Relaxed structures from a DFT study of Ge on Al's site in InAl7N8 (Cm)

They can include metastable forms and reference structures, such as a clean host or a free molecule. Learned potentials proposed many of the starting structures, and made any amorphous part.

A periodic cell (Al27GeIn4N32, charge +1), relaxed in r2SCAN:
64
Lattice="-5.0701 6.3149 5.4776 5.0701 6.3149 -5.4776 -5.1002 6.3149 -5.4806" pbc="T T T"
Al -0.023 11.011 -8.218
N -0.742 9.475 -7.442
Al -2.62 9.448 -7.293
Ge -2.516 12.63 -7.303
N -0.603 12.63 -7.294
Al -2.619 15.813 -7.293
N -2.97 6.315 -5.476
N 1.915 6.316 -5.453
N -3.17 9.471 -5.453
In -0.004 9.471 -5.488
N 2.107 9.469 -5.469
N -2.998 12.631 -5.479
N -3.171 15.79 -5.453
Al -0.04 6.315 -5.442
Al -5.123 9.47 -5.445
Al -5.123 15.791 -5.445
Al 2.544 7.89 -4.551
N -0.668 7.785 -4.465
Al -2.548 7.889 -4.525
N -5.757 7.998 -4.47
N -5.757 10.933 -4.464
Al -2.549 11.03 -4.516
N -0.678 11.162 -4.471
Al -2.55 14.231 -4.515
N -5.757 14.328 -4.464
N -5.757 17.263 -4.47
N -3.19 4.724 -2.71
Al -0.051 4.752 -2.721
N 1.895 4.764 -2.707
Al -5.092 7.935 -2.74
N -3.189 7.908 -2.711
Al -0.05 7.879 -2.721
N 1.896 7.867 -2.706
Al -5.108 11.038 -2.722
N -3.192 11.035 -2.719
Al -0.026 11.07 -2.724
Al -5.108 14.223 -2.722
N -3.192 14.226 -2.719
N -0.717 6.316 -1.958
N -5.811 9.471 -1.965
N -0.725 12.63 -1.966
Al -2.506 3.156 -1.826
N -0.583 3.159 -1.816
Al -2.604 6.315 -1.826
Al -2.506 9.475 -1.826
N -0.582 9.472 -1.816
Al -7.588 12.63 -1.832
N -5.669 12.631 -1.816
Al -2.611 12.63 -1.832
N -3.15 6.315 0.025
In -0.029 6.316 0.007
In -5.074 9.473 -0.011
N -2.964 9.477 0.008
In -10.149 12.63 -0.02
Al -5.085 6.316 0.067
Al -2.526 11.056 0.926
Al -2.535 4.73 0.958
N -5.748 7.784 1.007
Al -2.536 7.902 0.957
Al -7.618 11.057 0.954
N -5.739 11.16 1.012
N -3.18 4.752 2.762
Al -5.096 7.876 2.754
N -3.181 7.879 2.761

A periodic cell (Al27GeIn4N32, charge -1), relaxed in r2SCAN:
64
Lattice="-5.0701 6.3149 5.4776 5.0701 6.3149 -5.4776 -5.1002 6.3149 -5.4806" pbc="T T T"
In -0.037 12.63 -10.938
Al 0.054 11.041 -8.185
Ge -2.494 12.631 -7.465
N -0.743 9.499 -7.44
Al -2.646 9.482 -7.311
Al -2.646 15.78 -7.312
N -2.998 6.315 -5.473
Al -0.034 6.315 -5.452
N -3.17 9.489 -5.468
In 0.006 9.495 -5.487
N 2.116 9.482 -5.474
N -3.027 12.63 -5.496
N -3.169 15.772 -5.469
N 1.919 6.316 -5.446
Al -5.116 9.461 -5.434
Al -5.115 15.8 -5.434
Al -2.542 7.911 -4.558
N -0.683 7.789 -4.517
Al 2.521 7.904 -4.505
N -5.717 10.927 -4.458
Al -2.548 11.065 -4.54
N -0.66 11.176 -4.454
Al -2.549 14.196 -4.539
N -5.717 14.334 -4.459
N -5.759 8.002 -4.432
N -5.759 17.259 -4.432
N -3.103 4.612 -2.778
N 1.723 4.639 -2.775
N -3.103 8.019 -2.778
N 1.722 7.993 -2.775
Al -0.148 4.743 -2.734
Al -5.016 7.905 -2.708
Al -0.148 7.888 -2.734
Al -5.096 11.025 -2.718
N -3.186 11.057 -2.717
Al -0.01 11.069 -2.708
Al -5.097 14.235 -2.718
N -3.186 14.203 -2.716
N -0.841 6.315 -1.979
N -5.812 9.447 -1.962
N -0.713 12.631 -1.946
Al -2.491 3.123 -1.829
N -0.598 3.124 -1.791
Al -2.835 6.315 -1.811
Al -2.49 9.507 -1.829
N -0.597 9.507 -1.79
Al -7.591 12.631 -1.821
N -5.669 12.63 -1.824
Al -2.602 12.63 -1.822
N -4.861 6.316 -1.737
In -0.051 6.316 -0.057
In -5.062 9.451 -0.008
N -2.953 9.464 0.004
Al -4.955 6.315 0.104
N -3.021 6.315 0.174
Al -7.612 11.035 0.92
Al -2.486 4.721 0.992
N -5.73 7.769 1.023
Al -2.485 7.909 0.993
Al -2.549 11.042 0.973
N -5.753 11.157 0.96
N -3.165 4.756 2.786
Al -5.08 7.877 2.769
N -3.165 7.877 2.786

A periodic cell (Al27GeIn4N32, atomic moments summing to 0.7 μB), relaxed in r2SCAN:
64
Lattice="-5.0701 6.3149 5.4776 5.0701 6.3149 -5.4776 -5.1002 6.3149 -5.4806" pbc="T T T"
Al 0.006 11.019 -8.194
N -0.729 9.471 -7.435
Ge -2.453 12.63 -7.435
Al -2.621 9.432 -7.3
Al -2.622 15.828 -7.3
N -0.393 12.63 -7.234
In -5.098 6.317 -5.472
N -2.986 6.316 -5.47
N -3.165 9.471 -5.453
In 0.011 9.475 -5.48
N 2.119 9.474 -5.473
N -2.957 12.63 -5.528
N -3.165 15.79 -5.453
Al -0.035 6.316 -5.44
N 1.917 6.315 -5.446
Al -5.117 9.469 -5.441
Al -5.118 15.791 -5.441
N -0.68 7.786 -4.481
Al -2.549 7.893 -4.53
Al 2.542 7.898 -4.515
N -5.731 10.944 -4.47
Al -2.53 11.047 -4.539
N -0.655 11.163 -4.456
Al -2.53 14.214 -4.539
N -5.731 14.315 -4.47
N -5.747 8.007 -4.448
N -5.746 17.254 -4.449
N 1.811 4.621 -2.746
N -3.159 4.702 -2.718
Al -0.073 4.727 -2.729
Al -5.064 7.926 -2.716
N -3.159 7.929 -2.718
Al -0.073 7.904 -2.729
N 1.811 8.01 -2.746
Al -5.095 11.039 -2.725
N -3.182 11.044 -2.731
Al -0.011 11.073 -2.71
Al -5.095 14.222 -2.725
N -3.182 14.217 -2.732
N -0.726 6.315 -1.972
N -5.8 9.475 -1.957
N -0.718 12.631 -1.949
Al -2.503 3.141 -1.824
N -0.598 3.138 -1.802
Al -2.622 6.316 -1.822
Al -2.503 9.49 -1.824
N -0.598 9.494 -1.802
Al -7.582 12.63 -1.821
N -5.661 12.63 -1.816
Al -2.605 12.63 -1.825
In 0.013 6.315 -0.029
In -5.059 9.47 -0.002
N -2.951 9.472 0.005
Al -5.034 6.316 0.088
N -3.099 6.316 0.054
Al -7.619 11.053 0.948
Al -2.508 4.731 0.963
N -5.725 7.783 1.022
Al -2.508 7.9 0.963
Al -2.528 11.048 0.963
N -5.75 11.16 0.996
N -3.164 4.775 2.766
Al -5.08 7.874 2.768
N -3.164 7.856 2.766

A periodic cell (Al27GeIn4N32, charge +1), relaxed in r2SCAN:
64
Lattice="-5.0701 6.3149 5.4776 5.0701 6.3149 -5.4776 -5.1002 6.3149 -5.4806" pbc="T T T"
Al -0.026 11.036 -8.205
N -0.725 9.472 -7.439
Al -2.606 9.468 -7.331
Al -2.509 12.629 -7.302
N -0.586 12.629 -7.292
Al -2.613 15.788 -7.303
N -2.986 6.326 -5.46
Al -0.018 6.296 -5.454
In 0.029 9.492 -5.497
N 2.123 9.468 -5.464
In -5.078 12.629 -5.486
N -2.968 12.622 -5.471
N 1.918 6.316 -5.446
N -3.159 9.459 -5.444
Al -0.028 12.634 -5.437
Al -5.11 15.788 -5.437
N -3.159 15.792 -5.45
N -0.673 7.79 -4.469
Ge -2.548 7.896 -4.517
Al 2.541 7.89 -4.517
N -5.75 7.998 -4.465
N -5.742 10.943 -4.464
Al -2.527 11.072 -4.504
N -0.655 11.157 -4.464
Al -2.538 14.206 -4.524
N -5.745 14.318 -4.468
N -5.75 17.255 -4.466
N -3.18 4.713 -2.711
Al -0.01 4.753 -2.72
N 1.905 4.751 -2.704
Al -5.129 7.907 -2.722
N -3.181 7.908 -2.717
Al -0.006 7.879 -2.7
N 1.899 7.876 -2.712
Al -5.094 11.031 -2.721
N -3.177 11.035 -2.71
Al -0.003 11.072 -2.722
Al -5.09 14.227 -2.728
N -3.178 14.229 -2.715
N -0.714 6.317 -1.962
N -5.795 9.471 -1.959
N -0.712 12.629 -1.962
Al -2.489 3.151 -1.823
N -0.568 3.157 -1.814
Al -2.592 6.285 -1.809
Al -2.481 9.5 -1.812
N -0.57 9.475 -1.815
Al -7.572 12.633 -1.844
N -5.659 12.632 -1.815
Al -2.601 12.638 -1.827
Al -0.053 3.153 0.039
N -3.145 6.317 0.028
In -5.071 9.471 -0.004
N -2.958 9.47 0.004
In -0.02 12.624 -0.009
Al -2.52 4.737 0.959
N -5.731 7.785 1.015
Al -2.522 7.896 0.953
Al -7.607 11.032 0.969
Al -2.53 11.046 0.96
N -5.734 11.166 1.013
N -3.159 4.759 2.774
Al -5.079 7.876 2.755
N -3.161 7.873 2.767

A periodic cell (Al27GeIn4N32, charge -1), relaxed in r2SCAN:
64
Lattice="-5.0701 6.3149 5.4776 5.0701 6.3149 -5.4776 -5.1002 6.3149 -5.4806" pbc="T T T"
Al -0.028 11.02 -8.184
N -0.768 9.463 -7.424
Al -2.673 9.491 -7.318
Al -2.495 12.615 -7.261
N -0.597 12.594 -7.274
Al -2.586 15.814 -7.252
N -3.026 6.361 -5.455
In 5.006 6.359 -5.461
In -0.05 9.416 -5.456
N 2.13 9.541 -5.513
N -3.379 9.588 -5.539
N -2.987 12.629 -5.44
Al -0.04 12.613 -5.435
Al -5.1 15.785 -5.439
N -3.159 15.821 -5.416
N 0.325 7.695 -4.465
Al 2.275 7.857 -4.513
N -5.903 8.011 -4.459
Ge -2.512 8.053 -4.504
Al -2.58 11.035 -4.541
N -0.688 11.14 -4.469
Al -2.553 14.218 -4.522
N -5.739 14.311 -4.463
N -5.708 17.238 -4.452
N -5.792 10.976 -4.446
N -3.191 4.733 -2.717
Al -0.029 4.781 -2.749
N 1.895 4.774 -2.74
Al -5.219 7.912 -2.729
Al 0.11 7.87 -2.684
Al -5.099 11.04 -2.731
N -3.185 11.005 -2.742
Al -0.009 11.052 -2.726
Al -5.104 14.22 -2.711
N -3.189 14.216 -2.712
N -3.318 7.906 -2.645
N 2.017 7.886 -2.522
N -0.745 6.343 -1.977
N -0.674 12.627 -1.99
N -0.612 3.167 -1.872
N -5.789 9.509 -1.937
Al -2.55 12.592 -1.88
Al -2.518 3.169 -1.837
Al -2.642 6.323 -1.819
Al -2.508 9.453 -1.83
N -0.576 9.456 -1.817
Al -7.587 12.647 -1.807
N -5.658 12.629 -1.806
N -2.993 12.457 -0.086
Al -0.187 3.166 0.027
N -3.166 6.32 0.041
In 0.007 6.304 -0.019
N -2.944 9.433 0.013
In -5.052 9.466 0.004
Al -4.925 12.554 -0.011
Al -2.474 11.003 0.939
Al -2.556 4.742 0.961
N -5.744 7.778 1.001
Al -2.519 7.877 0.959
Al -7.62 11.094 0.963
N -5.739 11.18 0.982
Al -5.086 7.881 2.74
N -3.171 4.759 2.789
N -3.171 7.881 2.759

A periodic cell (Al27GeIn4N32, atomic moments summing to 0.7 μB), relaxed in r2SCAN:
64
Lattice="-5.0701 6.3149 5.4776 5.0701 6.3149 -5.4776 -5.1002 6.3149 -5.4806" pbc="T T T"
Al -0.023 11.038 -8.202
N -0.724 9.473 -7.444
Al -2.614 9.502 -7.349
Al -2.512 12.631 -7.301
N -0.597 12.623 -7.289
Al -2.62 15.788 -7.297
In -5.071 6.327 -5.483
Al -0.014 6.29 -5.456
N 1.931 6.317 -5.458
In 0.002 9.477 -5.489
N 2.114 9.467 -5.471
N -3.21 9.627 -5.548
In -5.075 12.623 -5.48
N -2.968 12.658 -5.472
Al -0.03 12.627 -5.436
Al -5.111 15.787 -5.435
N -3.163 15.77 -5.446
N -0.626 7.765 -4.465
Ge -2.583 7.89 -4.523
Al 2.544 7.893 -4.521
N -5.742 8.013 -4.461
N -5.762 10.946 -4.459
Al -2.54 11.089 -4.528
N -0.664 11.157 -4.462
Al -2.534 14.212 -4.52
N -5.747 14.315 -4.468
N -5.737 17.265 -4.468
N -3.177 4.714 -2.708
Al -0.007 4.753 -2.726
N 1.906 4.779 -2.74
Al -5.113 7.91 -2.703
Al -0.002 7.871 -2.703
N 1.908 7.877 -2.712
Al -5.093 11.026 -2.726
N -3.176 11.031 -2.713
Al -0.012 11.067 -2.719
Al -5.094 14.224 -2.727
N -3.18 14.224 -2.715
N -3.211 7.9 -2.555
N -0.713 6.31 -1.954
N -5.806 9.478 -1.953
N -0.71 12.63 -1.957
Al -7.57 12.611 -1.863
Al -2.499 3.149 -1.826
N -0.587 3.156 -1.825
Al -2.596 6.287 -1.779
Al -2.486 9.487 -1.792
N -0.569 9.47 -1.811
N -5.651 12.626 -1.825
Al -2.596 12.632 -1.828
Al -0.036 3.178 0.026
In -5.05 9.463 -0.008
N -2.943 9.485 0.033
N -8.029 12.526 -0.046
N -3.15 6.299 0.057
Al -2.532 4.725 0.963
N -5.726 7.782 1.016
Al -2.522 7.892 0.958
Al -7.598 11.007 0.962
Al -2.513 11.066 0.952
N -5.724 11.15 1.009
N -3.173 4.739 2.757
Al -5.079 7.876 2.758
N -3.161 7.877 2.768

A periodic cell (Al27GeIn4N32, charge +1), relaxed in r2SCAN:
64
Lattice="-5.0701 6.3149 5.4776 5.0701 6.3149 -5.4776 -5.1002 6.3149 -5.4806" pbc="T T T"
Al -0.028 11.016 -8.215
N -0.741 9.48 -7.439
Al -2.629 9.473 -7.309
Al -2.554 12.628 -7.303
N -0.605 12.645 -7.299
Al -2.656 15.788 -7.3
N -2.979 6.317 -5.472
N 1.916 6.315 -5.45
Al -5.113 9.492 -5.457
In 0.002 9.474 -5.49
N 2.117 9.469 -5.469
In -5.09 12.634 -5.483
N -2.976 12.63 -5.473
N -3.169 15.791 -5.45
Al -0.036 6.317 -5.438
N -3.172 9.472 -5.45
Al -0.025 12.636 -5.413
Al -5.122 15.785 -5.438
Al -2.537 7.895 -4.554
N -0.67 7.788 -4.461
Al 2.504 7.89 -4.524
N -5.76 7.998 -4.47
N -5.753 10.937 -4.463
Al -2.548 11.054 -4.525
N -0.67 11.162 -4.474
Al -2.555 14.209 -4.521
N -5.756 14.32 -4.463
N -5.758 17.26 -4.468
N -3.192 4.72 -2.711
Al -0.024 4.757 -2.721
N 1.892 4.756 -2.712
Ge -5.102 7.915 -2.727
N -3.192 7.909 -2.714
Al -0.018 7.88 -2.722
N 1.9 7.878 -2.711
N -3.189 11.032 -2.714
Al -5.095 11.057 -2.731
Al -0.019 11.071 -2.73
Al -5.108 14.228 -2.721
N -3.194 14.228 -2.714
N -0.722 6.323 -1.961
N -5.806 9.471 -1.954
N -0.727 12.632 -1.971
Al -2.504 3.153 -1.827
N -0.583 3.158 -1.812
Al -2.596 6.29 -1.809
Al -2.49 9.499 -1.812
N -0.58 9.473 -1.816
Al -7.588 12.633 -1.829
N -5.668 12.627 -1.811
Al -2.614 12.636 -1.828
N -3.154 6.315 0.029
In -5.066 9.482 0.024
N -2.96 9.473 0.007
Al -2.532 4.732 0.96
N -5.745 7.788 1.012
Al -2.531 7.896 0.96
Al -7.622 11.054 0.956
Al -2.536 11.053 0.958
N -5.746 11.169 1.015
N -3.171 4.754 2.768
Al -5.09 7.879 2.756
N -3.176 7.876 2.765
In -5.054 6.294 5.447

A periodic cell (Al27GeIn4N32, charge -1), relaxed in r2SCAN:
64
Lattice="-5.0701 6.3149 5.4776 5.0701 6.3149 -5.4776 -5.1002 6.3149 -5.4806" pbc="T T T"
Al -0.058 11.055 -8.194
N -0.739 9.474 -7.459
Al -2.621 9.474 -7.317
Al -2.635 12.632 -7.307
Al -2.788 15.795 -7.309
N -0.757 12.535 -7.244
N -2.976 6.334 -5.48
In -5.096 6.357 -5.467
N -3.173 9.463 -5.458
In 0.015 9.537 -5.519
N 2.109 9.502 -5.484
In -5.086 12.644 -5.452
Al -0.067 12.633 -5.457
N -2.997 12.635 -5.439
Al -5.104 15.826 -5.407
N -3.181 15.8 -5.411
N -0.531 7.785 -4.621
Al -2.408 7.902 -4.571
Al 2.423 7.9 -4.501
N -5.867 8.023 -4.484
N -5.758 10.94 -4.471
Al -2.565 11.046 -4.516
Al -2.55 14.219 -4.522
N -5.77 14.342 -4.468
N -5.754 17.291 -4.456
N -0.69 11.172 -4.447
Al 0.006 4.707 -2.744
N 1.892 4.721 -2.74
N -3.197 4.756 -2.714
Ge -5.103 7.942 -2.668
N -2.336 7.946 -2.741
Al -0.283 7.873 -2.74
N 1.778 7.874 -2.706
Al -5.135 11.029 -2.731
N -3.204 11.024 -2.702
Al -0.008 11.121 -2.717
Al -5.109 14.232 -2.727
N -3.194 14.238 -2.711
N -0.723 12.665 -1.955
N -0.621 6.193 -1.909
N -5.993 9.564 -1.945
N -0.587 3.137 -1.826
Al -2.504 3.176 -1.831
Al -2.505 6.334 -1.84
Al -2.388 9.511 -1.813
Al -7.587 12.637 -1.84
N -5.668 12.629 -1.849
Al -2.606 12.636 -1.832
N -0.467 9.593 -1.746
In -5.085 9.467 -0.069
Al -0.043 3.157 0.034
N -3.164 6.332 -0.003
N -2.966 9.484 -0.008
Al -5.064 12.602 -0.013
N -3.138 12.607 0.007
Al -2.534 4.755 0.943
Al -2.546 7.906 0.934
Al -2.527 11.051 0.948
N -5.74 7.797 0.998
Al -7.612 11.071 0.952
N -5.732 11.156 0.993
N -3.192 4.804 2.732
Al -5.089 7.884 2.74
N -3.175 7.882 2.75

A periodic cell (Al27GeIn4N32, charge -3), relaxed in r2SCAN:
64
Lattice="-5.0701 6.3149 5.4776 5.0701 6.3149 -5.4776 -5.1002 6.3149 -5.4806" pbc="T T T"
Al -0.002 11.091 -8.225
N -0.716 9.487 -7.484
Al -2.6 9.443 -7.332
Al -2.646 12.596 -7.274
Al -2.856 15.837 -7.301
N -0.829 12.346 -7.118
N -3.168 9.428 -5.458
In -0.006 9.516 -5.531
N 2.092 9.476 -5.493
N 1.936 6.291 -5.446
In -5.033 6.369 -5.362
Al -5.14 9.463 -5.418
N -3.051 12.61 -5.414
Al -0.091 12.584 -5.425
N -3.246 15.738 -5.389
Al -5.138 15.817 -5.395
Al -2.405 7.847 -4.586
N -0.526 7.755 -4.613
Al 2.445 7.897 -4.471
N -5.757 10.958 -4.479
Al -2.592 11.021 -4.512
Al -2.555 14.193 -4.52
N -5.789 14.327 -4.475
N -5.793 17.27 -4.46
N -5.873 8.071 -4.439
N -0.736 11.126 -4.423
N -3.121 4.647 -2.75
Al -0.002 4.668 -2.763
N -2.358 7.981 -2.753
Al -5.078 14.274 -2.752
N 1.877 4.698 -2.719
Ge -4.864 7.506 -2.696
Al -0.284 7.869 -2.744
N 1.784 7.863 -2.68
N -3.204 11.029 -2.691
Al -5.143 11.112 -2.72
Al -0.059 11.129 -2.704
N -3.167 14.216 -2.714
N -0.658 6.182 -1.953
Al -2.56 6.296 -1.929
Al -7.496 12.494 -1.854
N -0.722 12.66 -1.891
N -5.596 12.753 -1.868
Al -2.472 3.129 -1.83
N -0.563 3.109 -1.796
Al -2.397 9.516 -1.799
Al -2.603 12.638 -1.798
N -0.467 9.581 -1.741
N -6.276 10.175 -1.721
In -5.073 9.257 -0.364
N -3.176 6.306 -0.039
In -0.032 6.337 -0.013
N -2.951 9.466 -0.003
Al -5.067 12.548 -0.019
N -7.973 12.581 -0.033
Al -2.547 4.731 0.923
Al -2.563 7.885 0.934
Al -7.513 10.976 0.883
N -5.75 7.764 1.015
Al -2.565 11.03 0.96
N -5.648 11.06 0.975
N -3.302 4.82 2.635
N -3.158 7.839 2.754
Al -5.069 7.858 2.753

A periodic cell (Al27GeIn4N32, charge -2, atomic moments summing to 0.5 μB), relaxed in r2SCAN:
64
Lattice="-5.0701 6.3149 5.4776 5.0701 6.3149 -5.4776 -5.1002 6.3149 -5.4806" pbc="T T T"
Al -0.048 11.066 -8.207
N -0.742 9.473 -7.474
Al -2.623 9.479 -7.323
Al -2.647 12.63 -7.307
Al -2.783 15.796 -7.333
N -0.793 12.474 -7.218
N -3.176 9.468 -5.46
N 2.066 9.52 -5.495
In -0.022 9.55 -5.521
Al -0.062 12.675 -5.475
In -5.069 6.409 -5.397
N -3.019 12.64 -5.44
Al -5.109 15.841 -5.412
N -3.185 15.796 -5.426
N -0.545 7.777 -4.635
Al -2.44 7.89 -4.552
Al 2.397 7.914 -4.516
N -5.93 8.07 -4.511
N -5.761 10.962 -4.496
Al -2.566 11.057 -4.517
Al -2.559 14.222 -4.523
N -5.76 14.344 -4.476
N -5.751 17.303 -4.461
N -0.692 11.198 -4.446
Al -0.004 4.696 -2.776
Al -0.288 7.884 -2.75
Al -5.139 11.028 -2.752
N -3.181 4.745 -2.729
N 1.88 4.724 -2.741
N 1.757 7.871 -2.714
N -2.299 7.976 -2.727
N -3.199 11.037 -2.703
Al -0.011 11.142 -2.713
Al -5.106 14.232 -2.735
N -3.196 14.238 -2.709
Ge -5.017 7.842 -2.647
N -6.01 9.572 -2.023
N -0.635 6.186 -1.944
Al -2.525 6.35 -1.859
Al -7.584 12.635 -1.855
N -5.668 12.633 -1.872
N -0.712 12.67 -1.914
N -0.592 3.144 -1.829
Al -2.509 3.177 -1.829
Al -2.383 9.528 -1.795
Al -2.597 12.643 -1.818
N -0.455 9.612 -1.749
In -5.049 9.377 -0.167
Al -0.058 3.162 0.033
N -3.149 6.334 -0.003
In -0.004 6.338 -0.007
N -2.915 9.509 0.016
N -8.012 12.633 -0.024
Al -5.082 12.584 -0.029
N -3.158 12.611 0.006
Al -2.539 4.756 0.934
Al -2.538 7.917 0.929
Al -7.591 11.054 0.931
N -5.709 11.1 0.948
N -5.766 7.795 1.033
Al -2.521 11.07 0.954
N -3.202 4.815 2.718
N -3.177 7.887 2.746
Al -5.097 7.884 2.755

A periodic cell (Al27GeIn4N32, atomic moments summing to 0.6 μB), relaxed in r2SCAN:
64
Lattice="-5.0701 6.3149 5.4776 5.0701 6.3149 -5.4776 -5.1002 6.3149 -5.4806" pbc="T T T"
Al -0.036 10.99 -8.218
N -0.739 9.454 -7.438
Al -2.627 9.469 -7.315
N -0.665 12.511 -7.288
Al -2.563 12.602 -7.303
Al -2.701 15.817 -7.304
In -5.081 6.328 -5.457
N -3.164 9.471 -5.458
In 0.011 9.49 -5.491
N 2.128 9.464 -5.459
N -2.993 12.63 -5.468
Al -0.039 12.649 -5.45
Al -0.023 6.305 -5.446
N 1.931 6.321 -5.441
Al -5.11 9.48 -5.418
N -3.192 15.788 -5.445
Al -2.508 7.891 -4.571
N -0.639 7.785 -4.49
Al 2.535 7.894 -4.488
N -5.752 10.958 -4.478
Al -2.55 11.055 -4.528
N -0.676 11.172 -4.469
Al -2.562 14.21 -4.522
N -5.763 14.32 -4.47
N -5.757 17.257 -4.475
N -5.729 8.01 -4.371
N -3.075 7.908 -2.762
N -3.186 4.71 -2.718
Al -0.026 4.731 -2.735
N 1.876 4.737 -2.724
Al -0.029 7.873 -2.737
N 1.885 7.873 -2.695
N -3.19 11.036 -2.712
Al -5.106 11.093 -2.742
Al -0.034 11.089 -2.727
Al -5.106 14.226 -2.728
N -3.193 14.227 -2.709
Ge -5.063 7.943 -2.547
N -0.71 6.302 -1.979
N -5.915 9.62 -1.975
N -0.723 12.639 -1.932
Al -2.499 3.15 -1.819
N -0.581 3.146 -1.79
Al -2.586 6.297 -1.834
Al -2.479 9.485 -1.826
N -0.567 9.478 -1.824
Al -7.59 12.631 -1.84
Al -2.608 12.637 -1.818
N -5.667 12.653 -1.818
N -3.15 6.313 0.011
In 0.003 6.327 -0.021
In -5.07 9.438 -0.048
N -2.947 9.48 -0.001
Al -0.033 9.473 0.037
N -8.041 12.625 -0.006
Al -2.541 7.897 0.945
Al -7.61 11.045 0.944
Al -2.533 4.74 0.955
N -5.762 7.784 1.029
Al -2.536 11.049 0.955
N -5.732 11.139 0.996
N -3.208 4.779 2.748
Al -5.094 7.876 2.76
N -3.179 7.876 2.756

A periodic cell (Al27GeIn4N32, charge -1), relaxed in r2SCAN:
64
Lattice="-5.0701 6.3149 5.4776 5.0701 6.3149 -5.4776 -5.1002 6.3149 -5.4806" pbc="T T T"
Al -0.053 10.923 -8.189
N -0.749 9.383 -7.413
Al -2.634 9.418 -7.29
Al -2.582 12.536 -7.272
Al -2.749 15.802 -7.272
N -0.735 12.336 -7.233
In 0.004 9.463 -5.469
Al -0.064 12.615 -5.46
In -5.087 6.307 -5.389
N 1.931 6.279 -5.406
Al -5.121 9.426 -5.361
N -3.17 9.425 -5.435
N 2.121 9.418 -5.427
N -3.022 12.586 -5.431
Al -5.156 15.749 -5.416
N -3.229 15.739 -5.405
Al -2.48 7.842 -4.557
N -0.61 7.741 -4.492
N -5.761 10.926 -4.455
Al -2.564 11.011 -4.502
Al -2.574 14.166 -4.496
Al 2.54 7.857 -4.43
N -0.695 11.134 -4.437
N -5.778 14.275 -4.446
N -5.77 17.213 -4.448
N -5.726 7.977 -4.282
N -2.946 7.855 -2.772
N -3.192 4.657 -2.695
Al -0.037 4.671 -2.714
N 1.854 4.672 -2.704
Al -0.056 7.825 -2.72
N 1.864 7.828 -2.651
N -3.205 10.995 -2.683
Al -5.132 11.071 -2.708
Al -0.066 11.06 -2.697
Al -5.11 14.182 -2.706
N -3.199 14.183 -2.68
Ge -5.038 7.926 -2.359
N -0.703 6.24 -1.955
N -6.025 9.728 -1.916
N -0.736 12.6 -1.876
Al -2.503 3.104 -1.787
Al -2.583 6.259 -1.826
Al -2.485 9.424 -1.811
N -0.566 9.442 -1.795
Al -7.6 12.574 -1.816
N -5.674 12.639 -1.796
Al -2.617 12.594 -1.781
N -0.588 3.094 -1.749
In -5.09 9.37 -0.079
N -3.158 6.263 0.029
In -0.016 6.286 -0.002
N -2.947 9.439 0.025
N -8.046 12.577 0.016
Al -5.093 12.566 0.048
Al -2.545 4.697 0.985
Al -2.557 7.85 0.963
Al -7.611 10.992 0.961
Al -2.548 11.002 0.982
N -5.734 11.085 1.02
N -5.781 7.736 1.068
N -3.262 4.759 2.753
Al -5.108 7.826 2.793
N -3.193 7.826 2.777

A periodic cell (Al27GeIn4N32, charge -1), relaxed in r2SCAN:
64
Lattice="-5.0701 6.3149 5.4776 5.0701 6.3149 -5.4776 -5.1002 6.3149 -5.4806" pbc="T T T"
Al -0.02 10.999 -8.226
N -0.733 9.48 -7.44
Al -2.619 9.458 -7.314
N -0.635 12.477 -7.277
Al -2.53 12.611 -7.301
Al -2.786 15.882 -7.276
In -5.073 6.34 -5.459
N -3.164 9.457 -5.455
In 0.016 9.493 -5.495
N 2.133 9.463 -5.465
N -2.992 12.629 -5.466
Al -0.049 12.627 -5.45
In -5.092 12.656 -5.481
Al -0.022 6.305 -5.446
N 1.933 6.326 -5.431
Al -5.112 9.482 -5.4
N -3.262 15.772 -5.409
Al -2.484 7.864 -4.58
N -0.615 7.793 -4.49
Al 2.549 7.902 -4.471
N -5.756 10.971 -4.464
Al -2.572 11.045 -4.531
N -0.713 11.16 -4.479
Al -2.56 14.215 -4.53
N -5.787 14.327 -4.468
N -5.771 17.273 -4.475
N -5.721 8.019 -4.361
N -2.982 7.839 -2.787
N -3.169 4.693 -2.726
Al -0.004 4.73 -2.722
N 1.895 4.738 -2.713
Al -0.03 7.869 -2.729
N 1.892 7.889 -2.68
N -3.208 11.029 -2.709
Al -0.091 11.101 -2.738
Al -5.134 11.161 -2.707
N -3.179 14.235 -2.719
Al -5.092 14.277 -2.74
Ge -5.002 7.951 -2.497
N -0.676 6.292 -1.954
N -0.748 12.65 -1.93
Al -2.483 3.146 -1.823
N -0.568 3.145 -1.783
Al -2.553 6.269 -1.846
Al -2.505 9.448 -1.837
N -0.584 9.48 -1.824
Al -7.549 12.564 -1.845
Al -2.626 12.641 -1.811
N -5.629 12.771 -1.816
N -6.174 10.106 -1.736
In -5.099 9.442 -0.13
N -3.157 6.31 -0.004
N -2.962 9.474 -0.002
Al -0.072 9.481 0.044
N -8.032 12.605 -0.018
Al -7.582 11.022 0.921
Al -2.546 4.741 0.956
N -5.752 7.789 1.009
Al -2.561 7.891 0.95
Al -2.549 11.048 0.954
N -5.708 11.15 1.033
N -3.309 4.809 2.686
Al -5.088 7.874 2.752
N -3.177 7.863 2.763
